Relaxed surfaces of Bi2Ca2O7 (P3121)

Miller indices refer to the conventional cell with roughly a = 7.6 Å, c = 18.7 Å. A slab's termination, or an adsorbate's site, needn't be the most stable one. Unless it was free, the lattice is the bulk crystal's, which may come from another functional.

A (0001) slab (12 Bi, 12 Ca and 42 O atoms), relaxed in r2SCAN with the first 34 atoms held:
66
Lattice="7.605 0 0 -3.8025 6.5861 0 0 0 33.6316" pbc="T T F"
O 4.205 1.26 12.024
O 0.85 1.272 12.071
O -1.269 2.96 12.409
O 4.083 3.496 13.64
O 0.97 3.57 13.745
O -1.286 6.323 13.699
O 2.481 6.359 13.82
Ca 0.563 0.975 14.739
Ca 4.351 0.976 14.66
Bi 2.611 4.522 14.739
Ca -1.33 4.256 14.817
O 2.607 2.625 15.733
O 4.267 5.328 15.658
O 6.119 2.048 15.779
O 0.986 5.284 15.837
O 3.198 0.381 17.069
O 0.677 1.372 17.407
O -1.012 4.272 17.454
Bi -1.259 2.18 17.833
Bi 2.542 2.213 17.786
Ca -3.162 5.477 17.833
Bi 0.615 5.491 17.88
O 4.411 3.012 18.212
O 6.079 0.1 18.259
O 1.873 4.007 18.597
O 2.536 1.788 19.829
O -1.031 2.311 19.887
O 0.226 5.641 19.933
O -2.945 5.555 20.009
Ca 4.584 3.28 20.849
Bi 2.383 0 20.927
Ca 6.479 0 20.927
Ca 0.782 3.306 21.006
O 0.858 1.031 21.846
O 0.769 1.081 7.715
O 2.479 4.482 7.946
Bi -1.013 2.01 8.267
Ca 2.403 2.406 8.709
Ca 4.249 5.611 8.775
Ca 0.8 5.422 9.026
O 6.224 0.363 9.452
O 4.79 3.084 9.513
O 2.63 0.171 9.621
O 0.19 3.163 9.6
O 2.49 3.52 10.871
O -3.004 5.36 11.265
O 0.475 5.33 11.374
Bi 4.448 3.287 11.548
Ca 6.334 0.206 11.683
Bi 0.631 3.299 11.71
Bi -1.269 6.577 11.668
O 2.75 4.321 21.8
O 4.034 0.876 21.949
O -1.245 4.806 22.043
O 5.395 2.721 23.044
O 0.683 3.619 23.696
O 2.339 6.47 23.705
Bi 2.644 4.366 23.806
Bi 4.431 1.121 23.993
Bi -1.277 4.32 24.064
Ca 0.763 1.067 24.161
O 2.795 2.388 24.477
O 4.416 5.113 24.612
O -0.84 6.332 24.638
O -0.981 2.501 25.488
O 5.469 1.882 25.848

A (10-10) slab (24 Bi, 24 Ca and 84 O atoms), relaxed in r2SCAN with the first 54 atoms held:
132
Lattice="7.605 0 0 0 18.5656 0 0 0 28.1663" pbc="T T F"
O 0.226 11.383 11.735
Ca 4.365 0 11.765
Ca 0.549 0.079 11.766
O 4.66 11.458 11.821
Bi 0.615 9.33 11.885
Ca 4.443 9.283 11.899
O 0.403 2.715 12.05
O 4.267 7.107 12.049
O 4.652 2.668 12.062
O 0.986 7.287 12.092
O 4.479 15.897 12.162
O 6.338 13.476 12.578
O 2.317 17.525 12.838
Bi 2.611 6.189 12.854
Bi 2.544 15.471 12.97
Bi 6.345 15.518 13.003
Ca 6.275 6.267 13.12
O 6.593 8.904 13.104
O 2.772 13.417 13.101
O 1.873 10.047 13.369
O 6.409 17.571 13.415
O 2.534 2.33 13.75
O 0.97 5.194 13.806
O 0.609 15.092 13.802
O 4.083 5.09 13.88
Bi 4.448 3.047 14.098
Bi 0.645 3.141 14.068
Ca 4.584 12.298 14.096
Ca 0.782 12.456 14.07
O 0.281 1.099 14.286
O 4.773 0.994 14.36
O 6.336 3.859 14.416
O 4.411 9.662 14.364
O 2.607 7.183 14.751
O 5.676 14.707 14.797
Ca 2.472 18.487 15.046
O 6.574 11.337 15.066
O 2.79 15.85 15.062
Bi 2.542 9.236 15.163
Bi 6.346 9.283 15.196
Bi 6.413 0 15.312
O 6.119 7.229 15.328
O 2.536 11.279 15.588
O 0.677 8.857 16.004
O 0.85 3.52 16.104
O 4.205 3.473 16.117
O 4.789 17.467 16.074
O 0.464 17.647 16.118
O 0.858 13.296 16.345
Bi 4.418 15.424 16.281
Ca 0.64 15.471 16.267
Ca 4.351 6.11 16.4
Ca 0.563 6.189 16.401
O 4.028 13.371 16.431
Bi 0.64 3.058 7.386
O 0.67 9.619 7.619
O 0.236 1.027 7.67
O 2.564 2.356 7.874
Ca 0.771 12.2 7.956
O 1.843 14.524 8.189
O 6.381 7.029 8.267
O 3.955 17.908 8.292
O 2.721 11.246 8.44
O 6.406 15.788 8.544
Bi 2.119 0.445 8.631
Bi 6.471 9.028 8.559
Bi 2.528 9.266 8.733
O 2.331 7.281 8.793
Ca 6.342 18.1 8.753
O 6.515 11.085 8.97
Ca 4.024 15.26 9.201
O 0.951 17.479 9.246
O 0.431 3.66 9.321
O 4.528 8.924 9.329
O 4.799 3.682 9.469
Bi 0.527 15.33 9.549
O 4.274 17.495 9.636
Ca 4.516 6.139 9.864
O 0.185 13.26 9.859
O 4.647 13.34 9.877
Ca 0.563 6.192 9.966
O 7.082 8.464 10.408
O 2.465 0.914 10.549
O 6.34 1.024 10.506
Ca 2.771 3.151 10.597
Bi 6.309 3.149 10.739
O 2.316 9.703 10.739
Bi 6.151 12.358 10.782
Ca 2.715 12.487 10.877
O 2.203 15.027 10.863
O 2.5 5.27 11.004
O 6.425 5.202 11.126
O 7.239 16.306 11.232
O 3.436 8.448 16.935
O 2.623 0.987 17.04
O 6.303 0.918 17.162
O 6.006 9.727 17.304
Ca 6.518 12.267 17.29
Bi 2.506 3.04 17.427
Bi 2.349 12.396 17.384
O 6.118 15.051 17.428
Ca 6.573 3.037 17.569
O 6.268 5.275 17.617
O 2.538 5.164 17.66
O 3.28 16.29 17.759
Ca 4.365 18.562 18.2
Ca 0.713 0.05 18.302
O 0.844 11.414 18.289
O 3.987 11.494 18.307
O 0.472 7.259 18.53
Bi 4.329 9.424 18.618
O 0.997 2.506 18.698
O 4.234 2.529 18.846
O 0.725 15.83 18.837
O 4.753 7.275 18.92
Ca 0.221 9.494 18.966
O 2.713 13.669 19.197
Ca 2.539 6.654 19.413
Bi 6.33 15.488 19.433
O 6.133 17.473 19.373
Bi 5.922 5.744 19.536
O 2.603 8.966 19.622
Bi 2.669 15.726 19.608
O 6.523 13.508 19.726
O 0.153 6.846 19.875
O 2.578 17.725 19.899
O 5.646 10.23 19.977
Ca 4.573 12.554 20.21
O 6.367 3.833 20.292
O 4.039 5.161 20.496
O 4.473 15.135 20.548
Bi 4.443 3.131 20.78

A (0001) slab (12 Bi, 12 Ca and 42 O atoms), relaxed in r2SCAN with the first 36 atoms held:
66
Lattice="7.605 0 0 -3.8025 6.5861 0 0 0 33.2474" pbc="T T F"
O 4.267 5.328 11.949
O 2.607 2.625 12.025
O 6.119 2.048 12.071
O 0.986 5.284 12.129
O 3.198 0.381 13.36
O 0.677 1.372 13.699
O -1.012 4.272 13.746
Bi -1.259 2.18 14.125
Bi 2.542 2.213 14.078
Ca -3.162 5.477 14.125
Bi 0.615 5.491 14.172
O 4.411 3.012 14.504
O 6.079 0.1 14.551
O 1.873 4.007 14.889
O 2.536 1.788 16.12
O -1.031 2.311 16.179
O 0.226 5.641 16.225
O -2.945 5.555 16.3
Ca 4.584 3.28 17.14
Bi 2.383 0 17.219
Ca 6.479 0 17.219
Ca 0.782 3.306 17.297
O 0.858 1.031 18.138
O 4.028 0.945 18.213
O 2.772 4.276 18.259
O -1.267 4.798 18.317
O 5.676 2.579 19.549
O 0.609 3.574 19.934
O 2.276 6.486 19.887
Ca 0.64 1.109 20.313
Bi 4.418 1.095 20.266
Bi 2.544 4.406 20.313
Bi -1.26 4.373 20.36
O 2.79 2.314 20.692
O 4.479 5.214 20.739
O -0.604 6.205 21.077
O -2.837 5.502 7.298
O 0.231 5.393 7.472
Bi 4.342 3.368 7.67
O -1.267 2.693 7.786
Bi 0.751 3.325 7.906
Ca 6.284 0.34 7.978
Bi -1.322 6.526 8.285
O 4.062 1.288 8.397
O 0.843 1.23 8.617
O 4.195 3.715 9.719
O 0.82 3.666 9.964
O 2.444 6.379 10.054
O -1.268 6.307 10.28
Bi 2.617 4.521 10.978
Ca 4.356 0.922 11.104
Ca 0.56 0.975 11.135
Ca -1.273 4.3 11.33
O 4.794 1.271 22.278
O 2.283 4.556 22.34
O -1.095 3.933 22.394
O 0.373 1.506 22.61
Ca 2.617 2.232 23.215
Ca 0.49 5.727 23.336
Ca 4.266 5.537 23.532
Bi 6.212 2.123 23.579
O 2.342 0.101 23.933
O 4.593 3.203 24.24
O 6.195 0.248 24.402
O 1.231 3.614 24.735
O -0.037 3.654 24.926

A (10-11) slab (24 Bi, 24 Ca and 84 O atoms), relaxed in r2SCAN with the first 54 atoms held:
132
Lattice="7.605 0 0 3.8025 19.6992 0 0 0 27.4319" pbc="T T F"
O 7.83 10.716 11.507
O 6.336 18.703 11.496
O 0.986 4.23 11.591
O 8.575 17.241 11.625
O 4.083 17.364 11.59
Bi 2.611 2.94 11.941
Ca 6.275 16 11.912
Ca 4.443 6.176 12.076
Bi 8.22 6.225 12.079
Ca 2.677 9.463 12.065
Bi 6.185 9.463 12.065
Ca 4.443 12.75 12.055
Bi 8.22 12.701 12.052
Bi 8.25 19.263 12.064
Bi 4.448 19.362 12.067
Ca 6.275 2.926 12.219
Bi 10.216 15.985 12.19
O 4.083 1.562 12.541
O 0.97 1.685 12.506
O 8.591 14.695 12.54
O 6.336 0.222 12.635
O 7.83 8.21 12.624
O 4.267 14.85 12.641
O 4.66 8.252 12.73
O 6.593 5.416 13.085
O 9.881 11.944 13.052
O 1.873 6.405 13.717
O 7.001 12.972 13.715
O 2.607 3.243 14.062
O 6.338 9.9 14.118
O 4.652 19.038 14.113
O 8.008 18.99 14.109
O 10.085 16.237 14.228
O 6.319 16.364 14.235
O 4.411 5.709 14.526
O 4.479 12.322 14.535
O 6.119 3.094 14.621
O 2.772 9.671 14.591
Bi 2.542 5.04 15.137
Ca 4.365 14.969 15.053
Ca 8.153 15.043 15.081
Bi 6.346 5.074 15.183
Ca 4.584 8.284 15.155
Ca 8.387 8.44 15.183
Bi 2.544 11.65 15.155
Bi 6.345 11.683 15.201
Bi 6.32 18.211 15.169
Ca 10.127 18.211 15.169
Ca 4.351 1.681 15.257
Ca 0.563 1.754 15.285
O 6.574 7.053 15.747
O 9.922 13.63 15.717
O 8.282 4.402 15.803
O 8.214 11.015 15.812
O 5.273 8.512 7.638
O 0.391 1.704 7.961
O 4.609 1.714 7.996
O 6.322 5.226 8.053
O 4.457 14.189 8.25
O 8.312 14.489 8.184
O 10.134 18.541 8.179
O 8.307 7.915 8.312
O 2.543 11.813 8.297
O 6.343 18.209 8.313
O 2.34 5.287 8.567
O 6.531 11.931 8.63
Ca 2.509 0.709 8.716
Bi 6.311 7.168 8.725
Bi 6.311 0.837 8.821
Ca 4.638 10.345 8.915
Bi 10.128 13.737 8.903
Ca 8.294 10.261 8.989
Bi 6.419 13.915 8.959
Ca 8.276 17.339 9.045
Ca 8.096 3.923 9.089
Ca 4.429 3.969 9.074
Bi 2.545 7.203 9.125
Ca 4.393 17.404 9.08
O 2.73 9.221 9.576
O 6.311 15.873 9.573
O 4.489 6.627 9.718
O 2.483 2.61 9.915
O 10.244 15.645 9.931
O 6.316 2.6 9.979
O 6.417 9.001 10.018
O 8.502 19.595 10.048
O 4.184 19.664 10.041
O 7.064 6.052 10.402
O 9.91 12.931 10.786
O 6.515 13.533 11.05
O 2.312 7.025 11.186
O 4.671 10.69 11.371
O 4.261 4.072 11.518
O 2.552 0.349 16.14
O 6.189 0.583 16.148
O 6.476 13.668 16.149
O 2.516 6.785 16.253
O 7.987 17.281 16.327
O 4.642 17.395 16.39
O 3.564 3.659 16.474
O 5.858 10.846 16.984
O 2.872 11.316 17.331
O 6.068 4.882 17.411
O 4.236 8.464 17.401
O 8.403 8.549 17.461
O 0.549 1.945 17.621
O 4.392 14.767 17.63
Ca 6.444 7.342 18.127
Ca 10.128 13.545 18.073
Bi 6.486 0.842 18.154
Bi 2.435 7.515 18.245
Ca 8.029 10.564 18.242
Bi 6.106 13.69 18.19
Bi 4.313 4.121 18.346
Ca 8.207 4.1 18.26
Ca 2.362 0.773 18.441
Bi 8.062 17.329 18.387
Bi 4.391 10.295 18.475
O 9.772 16.284 18.46
Bi 4.53 16.971 18.472
O 7.905 12.882 18.647
O 8.569 19.438 18.605
O 6.679 15.664 18.692
O 4.074 6.117 18.884
O 8.594 6.231 18.907
O 6.341 18.226 18.943
O 3.985 19.207 18.936
O 5.709 2.617 18.969
O 2.71 3.135 19.075
O 4.664 12.438 19.099
O 6.088 9.527 19.272
O 2.721 9.339 19.436

A (10-12) slab (24 Bi, 24 Ca and 84 O atoms), relaxed in r2SCAN with the first 49 atoms held:
132
Lattice="7.605 0 0 0 22.7637 0 0 0 25.8484" pbc="T T F"
Ca 0.563 14.578 11.164
Ca 4.351 14.641 11.21
Ca 4.443 3.118 11.273
Bi 0.615 3.164 11.289
O 1.873 9.676 11.404
O 6.119 13.108 11.437
O 0.85 18.749 11.368
O 4.205 18.703 11.351
O 4.66 7.63 11.85
O 2.607 12.812 11.934
O 6.593 2.111 12.037
O 0.226 7.641 11.964
Ca 2.677 6.283 12.159
Bi 6.185 6.283 12.159
Bi 2.518 17.665 12.159
Ca 6.324 17.665 12.159
O 6.593 10.455 12.281
O 0.226 4.926 12.354
O 2.607 22.519 12.384
O 4.66 4.937 12.468
O 1.873 2.891 12.914
O 0.85 16.582 12.95
O 6.119 22.222 12.881
Bi 0.615 9.402 13.029
Ca 4.443 9.449 13.045
O 4.205 16.627 12.967
Ca 4.351 20.69 13.108
Ca 0.563 20.753 13.154
O 4.411 2.001 13.503
O 2.516 19.188 13.562
O 6.283 19.308 13.603
O 2.276 8.402 13.785
Ca 6.275 12.615 13.794
Bi 2.542 1.191 13.908
O 0.97 13.887 13.856
O 4.083 14.015 13.856
Bi 6.346 1.21 13.962
O 0.986 11.188 14.043
Bi 2.611 12.525 14.057
O 6.336 15.329 14.131
O 4.267 11.309 14.182
O 6.338 6.145 14.253
O 0.677 0.395 14.375
O 2.772 5.795 14.646
O 7.001 9.21 14.703
Ca 4.584 4.306 14.81
Bi 0.645 15.713 14.83
Ca 0.782 4.449 14.88
Bi 4.448 15.807 14.86
O 2.246 3.396 7.599
O 5.072 14.944 7.56
Bi 4.293 12.967 7.656
Ca 0.644 1.739 8.05
Ca 0.611 12.771 7.959
Ca 4.17 1.834 8.059
O 2.426 0.282 8.226
O 0.889 6.096 8.167
O 6.304 20.249 8.234
O 6.204 1.092 8.265
O 2.444 11.174 8.313
Bi 6.477 5.161 8.352
O 6.061 12.163 8.371
O 0.537 14.953 8.39
O 0.276 17.686 8.448
Bi 6.423 16.195 8.58
Ca 2.426 16.777 8.613
O 4.75 17.522 8.551
Bi 2.582 5.031 8.753
O 2.51 19.14 8.859
O 4.528 4.225 8.972
Bi 4.635 19.501 9.441
O 7.279 3.624 9.451
O 6.772 9.58 9.472
O 3.49 13.351 9.503
Bi 0.407 19.604 9.469
O 2.977 6.908 9.63
Ca 0.766 7.978 9.702
Ca 4.774 8.314 9.76
O 6.349 6.553 9.913
O 0.637 12.324 10.11
Bi 2.563 22.686 10.237
O 4.109 1.269 10.251
O 1.004 1.411 10.301
O 4.199 21.348 10.316
Ca 6.207 0.086 10.367
Bi 6.353 11.35 10.402
Bi 2.556 11.488 10.351
O 0.798 21.48 10.358
O 4.382 10.508 10.618
O 6.282 15.844 10.573
O 2.311 4.3 10.658
O 2.48 16.087 10.73
O 6.323 19.512 10.696
O 6.607 2.985 14.999
O 3.212 22.377 15.007
O 4.496 8.337 15.133
O 2.496 2.707 15.335
O 0.483 20.289 15.466
O 4.705 20.337 15.486
Bi 6.416 19.055 15.607
Bi 2.566 7.529 15.727
O 2.531 15.834 15.689
O 0.36 17.589 15.72
O 4.765 17.644 15.773
Bi 6.356 7.633 15.901
Ca 2.523 19.103 15.852
O 6.038 0.384 15.966
O 0.621 6.725 16.149
O 6.236 12.089 16.085
O 2.529 12.278 16.112
Ca 4.41 10.457 16.326
Ca 0.533 10.721 16.551
O 2.345 9.307 16.663
O 4.695 14.681 16.748
O 0.266 14.838 16.678
Ca 0.714 22.109 16.675
Bi 4.341 21.997 16.752
O 4.946 6.043 16.875
O 4.348 3.615 17.213
O 6.281 9.185 17.217
Ca 6.452 2.417 17.262
O 0.985 3.961 17.265
Ca 2.334 14.06 17.341
O 2.69 20.958 17.345
Bi 2.534 2.612 17.389
O 3.881 6.653 17.386
Bi 6.459 13.554 17.482
O 0.978 1.314 17.719
O 4.048 1.074 17.763
O 6.241 19.716 17.787
O 6.236 21.069 17.791
O 0.597 12.61 18.18

A (10-13) slab (36 Bi, 36 Ca and 126 O atoms), relaxed in r2SCAN with the first 72 atoms held:
198
Lattice="7.605 0 0 3.8025 27.1121 0 0 0 28.5378" pbc="T T F"
O 6.338 3.125 12.02
O 2.276 5.43 12.008
Ca 4.584 1.213 12.202
O 10.377 26.96 12.165
Ca 0.782 1.339 12.298
O 2.772 2.704 12.335
Bi 2.518 14.832 12.25
Ca 6.324 14.832 12.25
O 9.881 24.234 12.492
O 6.338 26.539 12.48
O 8.591 8.11 12.813
O 8.455 13.613 12.81
O 4.205 13.655 12.836
Ca 6.275 9.558 12.852
O 4.267 8.201 12.974
Ca 4.443 23.061 13.01
Bi 8.22 23.103 13.034
O 7.001 6.04 13.068
Bi 2.611 9.417 13.092
O 8.575 10.792 13.164
O 4.083 10.917 13.19
O 10.212 19.545 13.432
O 4.479 5.087 13.5
O 6.593 21.923 13.558
Bi 2.544 4.206 13.743
O 6.336 12.151 13.72
Bi 6.345 4.214 13.799
Ca 4.351 17.608 13.779
Ca 8.168 17.661 13.837
O 2.516 16.047 13.927
O 6.119 19.156 13.861
O 0.609 3.34 14.036
O 6.283 16.156 13.991
O 5.676 2.351 14.437
O 7.83 24.619 14.427
O 0.858 0.257 14.468
Bi 8.25 12.389 14.481
Bi 4.448 12.475 14.529
O 4.66 24.608 14.542
Bi 6.185 25.988 14.505
Ca 10.282 25.988 14.505
O 4.028 0.246 14.583
O 9.478 22.513 14.573
O 2.481 8.708 15.019
O 4.411 21.525 14.974
O 2.317 5.709 15.149
O 6.319 8.817 15.083
Ca 4.365 7.203 15.173
Ca 8.153 7.256 15.231
Bi 10.147 20.65 15.211
O 2.534 12.713 15.29
Bi 6.346 20.659 15.267
O 2.79 2.941 15.451
O 8.282 19.778 15.51
O 6.409 5.319 15.578
O 7.886 13.947 15.82
O 4.773 14.072 15.846
Bi 6.413 15.447 15.918
O 3.198 18.824 15.942
Ca 0.64 1.803 16
Bi 4.418 1.761 15.976
O 8.069 16.663 16.036
O 8.008 11.21 16.174
O 4.652 11.251 16.2
Ca 2.472 15.307 16.158
O 4.789 16.754 16.197
O 6.079 0.63 16.518
O 6.338 25.437 16.53
O 6.574 22.16 16.675
Ca 4.584 23.525 16.712
Ca 2.522 10.032 16.76
Bi 6.32 10.032 16.76
O 5.089 13.266 7.443
O 2.581 8.13 7.521
O 2.286 1.226 7.647
Bi 6.257 19.826 7.744
Ca 1.003 6.481 8.025
Ca 4.295 6.566 8.048
O 6.523 7.602 7.968
Ca 10.113 19.204 7.968
O 6.555 2.417 8.086
O 2.658 5.079 8.119
O 4.687 18.571 8.244
Ca 2.927 13.489 8.336
O 7.923 18.76 8.313
O 8.251 13.141 8.411
Ca 4.522 0.803 8.524
O 7.46 15.969 8.517
Bi 6.48 14.105 8.57
Bi 0.581 1.122 8.658
O 3.294 11.268 8.848
O 4.642 15.442 8.805
O 10.475 26.83 8.927
O 8.155 10.037 9.028
O 6.296 24.212 9.014
Bi 2.562 9.376 9.127
O 2.454 17.321 9.162
O 10.09 20.895 9.328
O 6.222 21.099 9.338
Bi 6.379 9.006 9.418
O 9.888 23.923 9.505
O 4.381 8.349 9.63
Ca 8.018 22.642 9.616
Ca 4.34 22.725 9.609
O 4.892 5.085 9.835
O 7.772 5.163 9.946
Bi 4.428 17.125 9.909
Bi 8.144 17.273 9.939
Bi 6.283 3.576 9.968
Ca 2.699 3.867 10.022
O 1.791 7.44 9.992
O 4.601 2.309 10.076
O 1.578 0.163 10.231
O 0.598 2.527 10.18
O 8.201 26.385 10.342
O 6.234 13.421 10.478
Ca 8.225 11.969 10.551
O 2.576 13.581 10.62
Bi 6.298 25.474 10.622
O 6.136 10.55 10.737
O 6.281 17.688 10.718
Bi 10.16 25.514 10.727
Ca 4.3 11.932 10.962
O 6.539 7.761 11.061
O 2.55 10.173 11.11
O 4.444 24.594 11.098
O 4.064 18.761 11.205
O 8.518 18.866 11.297
Bi 10.169 20.209 11.348
Ca 4.476 6.593 11.518
Bi 8.236 6.598 11.46
O 4.196 21.453 11.539
O 6.97 23.669 11.514
O 8.423 16.021 11.584
Ca 6.204 20.061 11.612
O 8.577 21.55 11.649
O 4.178 16.076 11.703
Ca 8.362 23.715 16.809
O 10.407 25.031 16.927
O 6.038 19.48 17.036
O 10.195 21.913 17.029
O 4.769 3.353 17.267
O 7.919 3.453 17.368
O 4.712 8.872 17.39
O 7.917 8.862 17.358
Ca 2.398 4.659 17.474
Bi 4.386 18.267 17.609
O 3.345 1.069 17.718
Bi 6.361 4.761 17.657
O 4.659 6.059 17.721
Ca 8.08 18.17 17.765
O 7.961 6.14 17.93
Ca 8.191 12.793 17.973
O 0.723 0.291 18.102
O 2.502 7.956 18.127
Ca 4.45 12.813 18.117
O 6.354 14.634 18.086
O 2.719 17.098 18.116
O 2.46 14.239 18.154
Bi 6.321 26.376 18.342
Bi 10.151 26.562 18.278
O 6.338 11.343 18.38
O 2.505 11.476 18.405
O 5.612 24.202 18.604
O 8.258 25.581 18.567
O 5.911 17.53 18.836
O 3.997 19.936 18.837
Ca 6.438 21.234 18.806
O 8.442 19.996 19.03
Bi 9.974 21.309 18.985
Bi 4.345 7.692 19.079
Bi 8.281 7.864 19.149
O 8.45 22.717 19.164
Ca 4.391 2.601 19.437
O 2.378 3.403 19.378
O 6.027 0.969 19.544
Ca 0.373 2.52 19.457
O 6.203 4.039 19.561
Bi 2.325 15.608 19.64
O 8.218 16.715 19.722
O 6.302 8.126 19.861
Bi 6.234 15.742 19.897
O 3.93 22.333 19.937
O 10.548 25.218 20.16
O 2.98 6.206 20.253
O 8.469 9.752 20.318
O 3.972 9.369 20.389
Ca 6.105 10.464 20.416
Bi 2.635 11.02 20.362
O 8.539 12.773 20.403
Bi 4.74 24.267 20.441
O 6.083 26.102 20.39
O 4.407 12.11 20.462
O 4.095 15.69 20.543
Ca 8.126 24.441 20.509
O 1.946 6.826 20.782
O 8.635 14.069 20.832
O 6.23 23.448 21.472
